Relaxed structures from a DFT study of these cases:
- an inhibitor layer of (3-aminopropyl)triethoxysilane (bound by APTES → SiC9H22NO3* + ½ H2) on bare Ru(0001)
- a full inhibitor layer of (3-aminopropyl)triethoxysilane (bound by APTES → SiC9H22NO3* + ½ H2) on bare Ru(0001)

They can include metastable forms and reference structures, such as a clean host or a free molecule. Learned potentials proposed many of the starting structures, and made any amorphous part.

A slab (C27H66N3O9Ru100Si3, net moment 0.7 μB), relaxed in r2SCAN+rVV10 with the first 50 atoms held:
208
Lattice="13.485 0 0 -6.7425 11.6784 0 0 0 30" pbc="T T F"
Ru 0 1.557 6
Ru 2.697 1.557 6
Ru 5.394 1.557 6
Ru 8.091 1.557 6
Ru 10.788 1.557 6
Ru -1.349 3.893 6
Ru 1.348 3.893 6
Ru 4.045 3.893 6
Ru 6.742 3.893 6
Ru 9.439 3.893 6
Ru -2.697 6.229 6
Ru 0 6.229 6
Ru 2.697 6.229 6
Ru 5.394 6.229 6
Ru 8.091 6.229 6
Ru -4.046 8.564 6
Ru -1.349 8.564 6
Ru 1.348 8.564 6
Ru 4.045 8.564 6
Ru 6.742 8.564 6
Ru -5.394 10.9 6
Ru -2.697 10.9 6
Ru 0 10.9 6
Ru 2.697 10.9 6
Ru 5.394 10.9 6
Ru 1.348 0.779 8.126
Ru 4.045 0.779 8.126
Ru 6.742 0.779 8.126
Ru 9.439 0.779 8.126
Ru 12.136 0.779 8.126
Ru 0 3.114 8.126
Ru 2.697 3.114 8.126
Ru 5.394 3.114 8.126
Ru 8.091 3.114 8.126
Ru 10.788 3.114 8.126
Ru -1.349 5.45 8.126
Ru 1.348 5.45 8.126
Ru 4.045 5.45 8.126
Ru 6.742 5.45 8.126
Ru 9.439 5.45 8.126
Ru -2.697 7.786 8.126
Ru 0 7.786 8.126
Ru 2.697 7.786 8.126
Ru 5.394 7.786 8.126
Ru 8.091 7.786 8.126
Ru -4.046 10.121 8.126
Ru -1.349 10.121 8.126
Ru 1.348 10.121 8.126
Ru 4.045 10.121 8.126
Ru 6.742 10.121 8.126
Ru -0.003 1.55 10.245
Ru 2.701 1.559 10.236
Ru 0.004 6.229 10.234
Ru -4.047 8.561 10.247
Ru -1.349 8.558 10.248
Ru 1.351 8.566 10.243
Ru 6.738 8.566 10.238
Ru -2.7 10.905 10.223
Ru 0.003 10.9 10.249
Ru 5.396 1.561 10.265
Ru 8.085 1.567 10.254
Ru 10.791 1.56 10.254
Ru -1.333 3.9 10.258
Ru 1.348 3.893 10.268
Ru 4.044 3.894 10.254
Ru 6.74 3.892 10.269
Ru 9.428 3.891 10.25
Ru -2.688 6.232 10.258
Ru 2.697 6.222 10.268
Ru 5.391 6.226 10.264
Ru 8.085 6.229 10.255
Ru 4.047 8.562 10.256
Ru -5.396 10.895 10.251
Ru 2.703 10.899 10.258
Ru 5.391 10.897 10.255
Ru 1.379 0.745 12.283
Ru 6.748 0.732 12.337
Ru 4.006 0.757 12.286
Ru 9.445 0.779 12.29
Ru 12.144 0.762 12.282
Ru 0.04 3.048 12.333
Ru 2.719 3.097 12.279
Ru 5.354 3.115 12.342
Ru 10.82 3.125 12.292
Ru -1.379 5.427 12.334
Ru 4.023 5.473 12.291
Ru 9.426 5.479 12.268
Ru -2.698 7.811 12.346
Ru 0.018 7.813 12.287
Ru 2.692 7.78 12.29
Ru 5.39 7.783 12.293
Ru 8.062 7.821 12.285
Ru -4.059 10.142 12.29
Ru -1.345 10.114 12.265
Ru 1.323 10.08 12.28
Ru 6.766 10.121 12.296
Ru 8.119 3.104 12.356
Ru 1.353 5.474 12.35
Ru 6.741 5.489 12.352
Ru 4.05 10.107 12.38
H 9.422 1.141 14.35
H 11.156 3.729 14.328
C -1.909 4.78 14.324
N 6.566 0.574 14.521
C 8.317 3.004 14.528
N -2.75 8.076 14.525
O 0.154 2.954 14.568
H 9.678 5.848 14.615
H -2.237 8.948 14.647
H 2.779 10.066 14.635
N 3.778 10.262 14.564
H -0.649 11.357 14.626
H 12.647 0.457 14.674
H 5.873 1.299 14.691
O 5.401 3.163 14.684
H 9.119 3.723 14.714
O 6.867 5.425 14.661
O 0.974 5.513 14.698
H -3.721 8.287 14.742
H 3.886 11.26 14.732
H 1.438 1.387 14.832
H 3.381 3.461 14.777
H 5.599 7.01 14.846
H 7.82 7.968 14.918
H 2.896 6.083 15.028
C 8.75 1.656 15.091
Si -0.264 4.478 15.066
C -2.843 5.678 15.136
Si 6.85 3.844 15.158
H -1.152 7.029 15.317
C 0.609 1.859 15.382
C -2.238 7.047 15.441
C 7.66 0.685 15.504
C 4.203 3.297 15.488
C 6.357 6.515 15.464
H 1.4 8.012 15.534
H 4.262 8.466 15.498
H 5.567 9.654 15.457
C -0.496 0.87 15.635
H 3.788 1.2 15.65
C 1.989 5.952 15.629
C 4.494 9.526 15.616
H 1.345 11.366 15.642
C 7.466 7.463 15.829
H -4.244 10.488 15.874
H 9.412 1.787 15.964
H 4.3 4.183 16.119
H 10.366 5.196 16.085
H 13.363 0.041 16.24
H 12.146 1.33 16.155
C 3.994 2.05 16.308
H 0.999 2.272 16.317
H 8.296 6.932 16.304
C 1.584 7.245 16.293
H 2.156 5.166 16.371
H 5.872 6.103 16.355
H 7.241 0.997 16.47
H -2.452 7.338 16.478
H 7.11 8.231 16.518
O -0.25 4.507 16.718
O 6.674 3.84 16.802
H 4.873 1.842 16.922
H 11.457 3.443 16.913
H 0.682 7.108 16.893
C -3.803 10.358 16.867
H -2.843 10.877 16.888
H 3.14 2.177 16.976
H 2.386 7.583 16.955
H -3.625 9.293 17.033
C 4.072 10.036 17.01
H 4.205 11.126 17.003
H 2.989 9.859 17.104
H 8.704 3.992 17.22
C -1.179 3.787 17.523
C 7.73 4.169 17.699
H 1.75 0.254 17.757
H -0.685 2.891 17.917
H 7.672 5.236 17.943
O 7.582 10.087 17.947
C -4.727 10.885 17.943
C 4.826 9.428 18.14
H -2.198 5.536 18.268
H 10.609 1.599 18.549
H 4.525 8.433 18.457
H 7.711 2.272 18.721
C -1.669 4.663 18.654
Si 6.248 10.234 18.894
H -4.237 10.842 18.923
C 7.603 3.333 18.952
O 12.844 0.195 19.053
H 10.114 0.054 19.259
H -2.349 4.102 19.299
H -0.827 5.01 19.255
H 6.627 3.49 19.414
C 10.587 1.014 19.473
H 8.376 3.609 19.672
C 11.99 0.81 20.01
H 9.974 1.547 20.203
H 12.441 1.774 20.266
O 6.486 9.553 20.369
H -4.975 9.328 20.704
H 11.956 0.208 20.927
C 7.637 9.809 21.162
H -5.646 10.889 21.2
H 7.222 8.195 22.519
C 7.411 9.269 22.555
H 6.549 9.752 23.016
H -5.198 9.447 23.182

A slab (C9H22NO3Ru100Si), relaxed in r2SCAN+rVV10 with the first 50 atoms held:
136
Lattice="13.485 0 0 -6.7425 11.6784 0 0 0 30" pbc="T T F"
Ru 0 1.557 6
Ru 2.697 1.557 6
Ru 5.394 1.557 6
Ru 8.091 1.557 6
Ru 10.788 1.557 6
Ru -1.349 3.893 6
Ru 1.348 3.893 6
Ru 4.045 3.893 6
Ru 6.742 3.893 6
Ru 9.439 3.893 6
Ru -2.697 6.229 6
Ru 0 6.229 6
Ru 2.697 6.229 6
Ru 5.394 6.229 6
Ru 8.091 6.229 6
Ru -4.046 8.564 6
Ru -1.349 8.564 6
Ru 1.348 8.564 6
Ru 4.045 8.564 6
Ru 6.742 8.564 6
Ru -5.394 10.9 6
Ru -2.697 10.9 6
Ru 0 10.9 6
Ru 2.697 10.9 6
Ru 5.394 10.9 6
Ru 1.348 0.779 8.126
Ru 4.045 0.779 8.126
Ru 6.742 0.779 8.126
Ru 9.439 0.779 8.126
Ru 12.136 0.779 8.126
Ru 0 3.114 8.126
Ru 2.697 3.114 8.126
Ru 5.394 3.114 8.126
Ru 8.091 3.114 8.126
Ru 10.788 3.114 8.126
Ru -1.349 5.45 8.126
Ru 1.348 5.45 8.126
Ru 4.045 5.45 8.126
Ru 6.742 5.45 8.126
Ru 9.439 5.45 8.126
Ru -2.697 7.786 8.126
Ru 0 7.786 8.126
Ru 2.697 7.786 8.126
Ru 5.394 7.786 8.126
Ru 8.091 7.786 8.126
Ru -4.046 10.121 8.126
Ru -1.349 10.121 8.126
Ru 1.348 10.121 8.126
Ru 4.045 10.121 8.126
Ru 6.742 10.121 8.126
Ru 2.696 1.556 10.248
Ru 8.086 1.561 10.25
Ru 10.794 1.557 10.248
Ru 9.43 3.889 10.248
Ru 0.002 6.229 10.244
Ru -1.351 8.561 10.249
Ru 6.744 8.568 10.247
Ru -2.698 10.904 10.243
Ru 0.002 10.894 10.25
Ru -0.003 1.556 10.253
Ru 5.394 1.559 10.266
Ru -1.345 3.893 10.258
Ru 1.346 3.892 10.251
Ru 4.045 3.894 10.256
Ru 6.74 3.894 10.265
Ru -2.696 6.227 10.254
Ru 2.698 6.225 10.254
Ru 5.393 6.231 10.256
Ru 8.089 6.23 10.254
Ru -4.047 8.564 10.253
Ru 1.35 8.566 10.253
Ru 4.049 8.566 10.258
Ru -5.397 10.899 10.251
Ru 2.699 10.901 10.259
Ru 5.396 10.9 10.251
Ru 6.748 0.723 12.338
Ru 1.35 0.777 12.307
Ru 4.003 0.759 12.286
Ru 9.464 0.767 12.304
Ru 12.149 0.776 12.307
Ru 0.003 3.11 12.311
Ru 2.672 3.114 12.294
Ru 5.357 3.111 12.341
Ru 8.122 3.103 12.335
Ru 10.827 3.137 12.287
Ru -1.347 5.451 12.303
Ru 1.352 5.45 12.303
Ru 4.009 5.477 12.29
Ru 6.749 5.492 12.34
Ru 9.488 5.467 12.286
Ru -2.694 7.787 12.306
Ru 0.002 7.786 12.301
Ru 2.7 7.784 12.308
Ru 5.377 7.806 12.3
Ru 8.11 7.813 12.297
Ru -4.037 10.125 12.305
Ru -1.366 10.085 12.285
Ru 1.362 10.078 12.295
Ru 4.051 10.114 12.311
Ru 6.742 10.126 12.309
H 9.524 1.177 14.313
N 6.618 0.569 14.509
C 8.355 3.031 14.492
O 5.427 3.175 14.64
O 6.846 5.441 14.578
H 5.952 1.311 14.715
H 3.435 3.681 14.708
H 9.162 3.763 14.662
H -0.611 11.369 14.672
H 8.389 7.679 14.765
H 5.939 7.255 14.855
C 8.815 1.68 15.033
Si 6.872 3.867 15.121
H 3.645 1.25 15.241
C 7.763 0.664 15.441
C 4.194 3.322 15.414
C 6.629 6.609 15.411
H 1.485 11.355 15.497
C 7.93 7.309 15.692
H 9.476 1.819 15.901
C 3.806 2.002 16.022
H 4.352 4.089 16.174
H 8.65 6.643 16.174
H 6.133 6.283 16.329
H 7.756 8.174 16.336
H 7.374 0.915 16.436
H 2.863 2.113 16.562
H 4.566 1.651 16.724
O 6.7 3.894 16.755
H 8.728 4.171 17.132
C 7.766 4.174 17.662
H 7.616 5.181 18.066
H 7.978 2.154 18.382
C 7.775 3.152 18.774
H 6.809 3.133 19.281
H 8.546 3.395 19.507
